Relaxed structures from a DFT study of a free-standing 1.18 nm thick (111) film of Al3Sc (Pm-3m); 5 atomic layers, with 3.5 O atoms/nm² adsorbed in an ordered layer on the top face

They can include metastable forms, forms that only their symmetry keeps from distorting, and reference structures, such as a clean host or a free molecule. Many lattices were held, and may come from another functional.

A film (15 Al, 1 O and 5 Sc atoms), relaxed in PBEsol:
21
Lattice="5.7793 0 0 2.8897 5.005 0 0 0 24.4" pbc="T T F"
Al 5.779 1.697 7.373
Al 4.354 4.164 7.364
Al 7.204 4.163 7.371
Sc 2.89 1.673 7.53
Al 4.359 2.524 9.812
Al 7.202 2.522 9.815
Al 5.779 4.982 9.812
Sc 5.779 0.007 9.89
Al 1.446 0.843 12.218
Al 4.323 0.844 12.216
Al 2.885 3.338 12.218
Sc 5.775 3.343 12.226
Sc 2.883 1.677 14.588
Al 5.773 1.694 14.612
Al 4.346 4.169 14.616
Al 7.196 4.167 14.618
Sc 5.769 0.008 16.905
Al 4.436 2.574 17.015
Al 7.109 2.57 17.018
Al 5.768 4.905 17.027
O 2.886 1.693 17.57

A film (15 Al, 1 O and 5 Sc atoms), relaxed in PBEsol:
21
Lattice="5.7793 0 0 2.8897 5.005 0 0 0 24.4" pbc="T T F"
Al 5.833 1.659 7.418
Al 4.41 4.127 7.407
Al 7.258 4.128 7.418
Sc 2.945 1.636 7.58
Al 1.482 2.487 9.844
Al 4.424 2.486 9.854
Al 5.843 4.944 9.855
Sc 2.953 4.974 9.927
Al 1.519 0.804 12.243
Al 4.412 0.798 12.246
Al 2.96 3.3 12.243
Sc 5.859 3.3 12.258
Sc 2.969 1.629 14.572
Al 4.413 4.133 14.594
Al 5.847 1.649 14.657
Al 7.284 4.134 14.656
Al 1.531 2.462 16.898
Sc 2.956 4.975 17.001
Al 4.452 2.508 17.157
Al 5.842 4.904 17.155
O 4.299 0.861 17.961

A film (15 Al, 1 O and 5 Sc atoms), relaxed in r2SCAN:
21
Lattice="5.7793 0 0 2.8897 5.0051 0 0 0 24.4" pbc="T T F"
Al 5.781 1.699 7.357
Al 4.359 4.162 7.357
Al 7.205 4.163 7.356
Sc 2.892 1.673 7.512
Al 4.357 2.519 9.798
Al 7.198 2.523 9.804
Al 5.781 4.978 9.804
Sc 5.779 0.004 9.874
Al 1.436 0.832 12.203
Al 4.327 0.836 12.203
Al 2.885 3.334 12.203
Sc 5.766 3.333 12.211
Sc 2.874 1.663 14.542
Al 5.774 1.682 14.621
Al 4.341 4.164 14.621
Al 7.208 4.165 14.563
Al 4.326 2.501 16.865
Sc 5.774 0 16.978
Al 7.157 2.544 17.149
Al 5.779 4.931 17.149
O 1.562 0.905 17.929

A film (15 Al, 1 O and 5 Sc atoms), relaxed in PBEsol:
21
Lattice="5.7793 0 0 2.8897 5.0051 0 0 0 24.4" pbc="T T F"
Al 5.778 1.693 7.379
Al 4.353 4.165 7.371
Al 7.206 4.167 7.379
Sc 2.889 1.673 7.543
Al 4.359 2.525 9.813
Al 7.202 2.52 9.812
Al 5.776 4.98 9.813
Sc 5.778 0.005 9.896
Al 1.451 0.839 12.224
Al 4.337 0.837 12.222
Al 2.892 3.336 12.224
Sc 5.783 3.339 12.201
Al 4.363 4.159 14.546
Sc 2.9 1.667 14.611
Al 5.783 1.693 14.593
Al 7.209 4.162 14.593
Al 7.225 2.507 16.893
Sc 2.999 4.946 16.944
Al 4.451 2.389 17.142
Al 5.94 4.968 17.142
O 4.535 4.06 17.912

A film (15 Al, 1 O and 5 Sc atoms), relaxed in r2SCAN:
21
Lattice="5.7793 0 0 2.8897 5.0051 0 0 0 24.4" pbc="T T F"
Al 5.782 1.695 7.361
Al 4.354 4.164 7.372
Al 7.206 4.162 7.361
Sc 2.89 1.673 7.518
Al 4.353 2.522 9.808
Al 7.195 2.524 9.801
Al 5.776 4.987 9.808
Sc 5.773 0.008 9.888
Al 1.449 0.844 12.219
Al 4.34 0.836 12.228
Al 2.887 3.335 12.219
Sc 5.777 3.343 12.197
Al 4.343 4.17 14.528
Sc 2.9 1.667 14.615
Al 5.779 1.703 14.606
Al 7.198 4.161 14.606
Al 1.45 2.504 16.907
Sc 3.002 4.945 16.956
Al 4.454 2.375 17.175
Al 5.954 4.972 17.175
O 4.563 4.043 17.902
